Relaxed structures from a DFT study of these cases:
- solid Zn(C12H27N2Si)(Et) (C12H27N2Si has SMILES CC(C)(C)[N-][Si](C)(C)CN1CCCCC1); molecular crystal, 2 formula units per primitive cell
- gaseous Zn(C12H27N2Si)(Et) (C12H27N2Si has SMILES CC(C)(C)[N-][Si](C)(C)CN1CCCCC1); 2 formula units per primitive cell

They can include metastable forms, forms that only their symmetry keeps from distorting, and reference structures, such as a clean host or a free molecule. Many lattices were held, and may come from another functional.

The crystal (ZnSiC14H32N2), relaxed in rev-vdW-DF2 with the lattice free:
{"group": "P-1", "cell": {"a": 8.228, "b": 9.876, "c": 11.285, "alpha": 100.64, "beta": 91.34, "gamma": 109.67}, "sites": [["C", "2i", 0.0081, 0.6985, 0.869], ["C", "2i", 0.0503, 0.2197, 0.218], ["C", "2i", 0.0882, 0.808, 0.9889], ["C", "2i", 0.152, 0.4235, 0.1039], ["C", "2i", 0.1567, 0.6634, 0.4321], ["C", "2i", 0.1921, 0.1967, 0.7494], ["C", "2i", 0.2068, 0.1922, 0.5275], ["C", "2i", 0.2214, 0.1123, 0.6288], ["C", "2i", 0.2647, 0.8051, 0.3925], ["C", "2i", 0.3141, 0.3561, 0.7744], ["C", "2i", 0.3276, 0.3516, 0.5593], ["C", "2i", 0.4193, 0.5851, 0.703], ["C", "2i", 0.4411, 0.8976, 0.7765], ["C", "2i", 0.4715, 0.7365, 0.9761], ["H", "2i", 0.0057, 0.1427, 0.972], ["H", "2i", 0.0562, 0.1932, 0.7486], ["H", "2i", 0.0623, 0.8683, 0.761], ["H", "2i", 0.0724, 0.189, 0.5127], ["H", "2i", 0.1115, 0.2965, 0.304], ["H", "2i", 0.1127, 0.69, 0.5227], ["H", "2i", 0.1151, 0.4819, 0.0394], ["H", "2i", 0.1258, 0.7527, 0.0557], ["H", "2i", 0.1284, 0.9988, 0.6086], ["H", "2i", 0.1444, 0.17, 0.1792], ["H", "2i", 0.1879, 0.8756, 0.3825], ["H", "2i", 0.204, 0.8988, 0.9753], ["H", "2i", 0.214, 0.1461, 0.8248], ["H", "2i", 0.2142, 0.5045, 0.1878], ["H", "2i", 0.2397, 0.1387, 0.4411], ["H", "2i", 0.2402, 0.5982, 0.4432], ["H", "2i", 0.2494, 0.3784, 0.0651], ["H", "2i", 0.289, 0.4184, 0.8592], ["H", "2i", 0.3131, 0.4112, 0.4885], ["H", "2i", 0.3153, 0.7818, 0.3041], ["H", "2i", 0.3522, 0.1048, 0.6355], ["H", "2i", 0.378, 0.873, 0.4579], ["H", "2i", 0.3876, 0.2098, 0.0269], ["H", "2i", 0.3887, 0.8878, 0.6832], ["H", "2i", 0.4085, 0.9852, 0.8354], ["H", "2i", 0.4159, 0.0653, 0.2215], ["H", "2i", 0.421, 0.6285, 0.6194], ["H", "2i", 0.4298, 0.8049, 0.0489], ["H", "2i", 0.4474, 0.4137, 0.2762], ["H", "2i", 0.4496, 0.6298, 0.0019], ["H", "2i", 0.4507, 0.3603, 0.7844], ["H", "2i", 0.4647, 0.3562, 0.5658], ["N", "2i", 0.1317, 0.6326, 0.8131], ["N", "2i", 0.2952, 0.4316, 0.6757], ["Si", "2i", 0.3529, 0.7145, 0.8242], ["Zn", "2i", 0.0432, 0.4673, 0.6817]]}

A free molecule (14 C, 32 H, 2 N, 1 Si and 1 Zn atoms), relaxed in rev-vdW-DF2:
50
pbc="F F F"
H 2.756 1.159 -2.469
H 4.013 2.203 -1.783
H 2.31 2.695 -1.711
H -2.903 1.501 2.442
H -3.123 1.962 0.729
H -2.824 3.211 1.97
H 0.437 3.081 0.168
H -0.923 4.122 0.657
H -1.159 2.878 -0.609
H -0.543 3.408 3.079
H 0.782 2.323 2.566
H -0.583 1.674 3.51
H 3.118 1.819 0.542
H 3.542 0.279 -0.195
H 1.022 -2.861 -3.631
H 1.983 -1.477 -4.181
H 0.637 0.066 -2.76
H -0.463 -0.879 -3.78
H 3.132 -2.802 -2.33
H 2.854 -1.107 -1.889
H -1.266 -0.77 -1.419
H -0.926 -2.454 -1.918
H 1.15 -3.533 -1.056
H 2.224 -2.571 -0.004
H -0.567 -1.057 3.695
H -1.912 -2.185 3.378
H -2.251 -0.486 3.757
H -3.487 -2.095 0.777
H -3.323 -0.725 -0.348
H -3.968 -0.464 1.286
H 0.458 -2.315 1.413
H -0.818 -3.024 0.403
N -0.692 0.713 0.935
Zn 1.022 0.484 0.144
C 2.986 1.828 -1.622
C -2.564 2.189 1.65
C -0.652 3.101 0.344
C -0.307 2.391 2.721
C 2.831 1.122 -0.266
C 1.423 -1.878 -3.321
C 0.261 -0.956 -2.952
C 2.347 -2.059 -2.115
C -1.05 2.065 1.41
C -0.463 -1.463 -1.709
C 1.566 -2.514 -0.886
C -1.557 -1.152 3.221
C -3.221 -1.027 0.706
C -0.29 -2.072 0.635
N 0.453 -1.595 -0.555
Si -1.47 -0.752 1.374
